Relaxed crystal structures

Mg3As2I12 (P-3), relaxed in HSE06:
{"group": "P-3", "cell": {"a": 7.295, "c": 15.64}, "sites": [["Mg", "1a", 0, 0, 0], ["Mg", "2d", "1/3", "2/3", -0.0001], ["As", "2d", "1/3", "2/3", 0.5389], ["I", "6g", 0.3332, -0.0003, 0.1052], ["I", "6g", 0.3391, 0.9828, 0.6177]]}

Mg2AsI3Br4 (P-3), relaxed in HSE06:
{"group": "P-3", "cell": {"a": 7.696, "c": 15.171}, "sites": [["Mg", "1a", 0, 0, 0], ["Mg", "3e", 0.5, 0, 0], ["Br", "2d", "1/3", "2/3", -0.0983], ["Br", "6g", 0.1664, 0.3332, 0.0985], ["As", "2d", "1/3", "2/3", 0.5397], ["I", "6g", 0.339, 0.9663, 0.62]]}

Mg3As2I12 (P622), relaxed in HSE06:
{"group": "P622", "cell": {"a": 13.359, "c": 7.652}, "sites": [["Mg", "3f", 0.5, 0, 0], ["As", "2c", "1/3", "2/3", 0], ["I", "12n", 0.1579, 0.49, 0.2165]]}

MgI2 (Ibam), relaxed in HSE06:
{"group": "Ibam", "cell": {"a": 12.86, "b": 7.012, "c": 7.094}, "sites": [["Mg", "4a", 0, 0, 0.25], ["I", "8j", 0.1154, 0.2108, 0]]}

Mg3As2I12 (P2/m), relaxed in HSE06:
{"group": "P2/m", "cell": {"a": 7.257, "b": 12.438, "c": 7.528, "beta": 90.09}, "sites": [["Mg", "1a", 0, 0, 0], ["Mg", "2j", 0.5, 0.1735, 0], ["As", "2i", 0, 0.338, 0], ["I", "2m", 0.3329, 0, 0.7863], ["I", "2n", 0.1492, 0.5, 0.2178], ["I", "4o", 0.1662, 0.1701, 0.2235], ["I", "4o", 0.3206, 0.3286, 0.781]]}

Mg3As2I12 (P2), relaxed in HSE06:
{"group": "P2", "cell": {"a": 7.214, "b": 12.563, "c": 7.653, "beta": 90.69}, "sites": [["Mg", "1a", 0, 0, 0], ["Mg", "1c", 0.5, 0.167, 0], ["Mg", "1a", 0, 0.6516, 0], ["As", "1a", 0, 0.3343, 0], ["As", "1c", 0.5, 0.8147, 0], ["I", "2e", 0.3262, -0.0088, 0.786], ["I", "2e", 0.1479, 0.4856, 0.2182], ["I", "2e", 0.1738, 0.1577, 0.2214], ["I", "2e", 0.1759, 0.8218, 0.2147], ["I", "2e", 0.3194, 0.3193, 0.7831], ["I", "2e", 0.3321, 0.6673, 0.7874]]}

Mg2AsI6Br (C2/m), relaxed in HSE06:
{"group": "C2/m", "cell": {"a": 7.192, "b": 28.976, "c": 7.587, "beta": 88.79}, "sites": [["Mg", "4g", 0, 0.5617, 0], ["Mg", "4g", 0, 0.7153, 0], ["As", "4g", 0, 0.1352, 0], ["Br", "4i", 0.3733, 0, 0.2142], ["I", "8j", 0.8358, 0.0733, 0.2154], ["I", "8j", 0.3245, 0.1394, 0.2139], ["I", "8j", 0.8208, 0.2151, 0.2219]]}

Mg2AsI5Br2 (P-1), relaxed in HSE06:
{"group": "P-1", "cell": {"a": 7.117, "b": 14.829, "c": 7.575, "alpha": 90.44, "beta": 88.11, "gamma": 104.34}, "sites": [["Mg", "2i", 0.5695, 0.1247, 0.0034], ["Mg", "2i", 0.7335, 0.4361, -0.0011], ["As", "2i", 0.1436, 0.2719, -0.0091], ["Br", "2i", 0.368, -0.0005, 0.2137], ["I", "2i", 0.9133, 0.1499, 0.2171], ["I", "2i", 0.2429, 0.147, -0.2178], ["I", "2i", 0.4722, 0.2813, 0.2108], ["I", "2i", 0.8246, 0.2805, -0.2203], ["Br", "2i", 0.0318, 0.4335, 0.1943], ["I", "2i", 0.4051, 0.4322, -0.2258]]}

Mg2AsI6Br (P-1), relaxed in HSE06:
{"group": "P-1", "cell": {"a": 7.191, "b": 14.929, "c": 8.591, "alpha": 61.8, "beta": 90.64, "gamma": 103.99}, "sites": [["Mg", "2i", 0.5613, 0.1231, 0.0005], ["Mg", "2i", 0.7155, 0.4307, 0.0001], ["As", "2i", 0.1345, 0.2699, 0.0021], ["Br", "2i", 0.3499, -0.0625, 0.2165], ["I", "2i", 0.8839, 0.0842, 0.2195], ["I", "2i", 0.2596, 0.2081, -0.215], ["I", "2i", 0.4388, 0.2164, 0.2178], ["I", "2i", 0.8371, 0.3403, -0.2146], ["I", "2i", 0.0112, 0.366, 0.2246], ["I", "2i", 0.418, 0.494, -0.2232]]}

Mg2AsI6F (P-1), relaxed in HSE06:
{"group": "P-1", "cell": {"a": 7.174, "b": 14.527, "c": 7.902, "alpha": 72.72, "beta": 97.98, "gamma": 106.25}, "sites": [["Mg", "2i", 0.5429, 0.1024, 0.0065], ["Mg", "2i", 0.7103, 0.4254, 0.0049], ["As", "2i", 0.1227, 0.2605, 0.0251], ["F", "2i", 0.423, -0.0278, 0.1447], ["I", "2i", 0.8983, 0.1071, 0.256], ["I", "2i", 0.1801, 0.1543, -0.1793], ["I", "2i", 0.464, 0.237, 0.2347], ["I", "2i", 0.7732, 0.2963, -0.1993], ["I", "2i", 0.0538, 0.3995, 0.2311], ["I", "2i", 0.3645, 0.4548, -0.2148]]}

Mg2AsI6Br (P-3), relaxed in HSE06:
{"group": "P-3", "cell": {"a": 8.163, "c": 15.377}, "sites": [["Mg", "1a", 0, 0, 0], ["Mg", "3e", 0.5, 0, 0], ["Br", "2d", "1/3", "2/3", -0.0892], ["I", "6g", 0.1655, 0.3318, 0.1108], ["As", "2d", "1/3", "2/3", 0.5378], ["I", "6g", 0.3307, 0.9447, 0.6161]]}

Mg2AsI6Br (P-1), relaxed in HSE06:
{"group": "P-1", "cell": {"a": 8.167, "b": 8.166, "c": 15.86, "alpha": 97.34, "beta": 75.33, "gamma": 120.01}, "sites": [["Mg", "2i", 0.2425, 0.0003, 0], ["Mg", "2i", 0.2476, 0.495, -0.0006], ["Br", "2i", 0.8709, 0.8323, 0.092], ["I", "2i", 0.3636, 0.3349, 0.1111], ["I", "2i", 0.8621, 0.3342, 0.1111], ["I", "2i", 0.363, 0.8332, 0.1081], ["As", "2i", 0.3146, 0.1665, 0.5382], ["I", "2i", 0.2749, 0.4453, 0.6167], ["I", "2i", 0.9973, 0.8867, 0.6164], ["I", "2i", 0.5555, 0.1677, 0.6168]]}
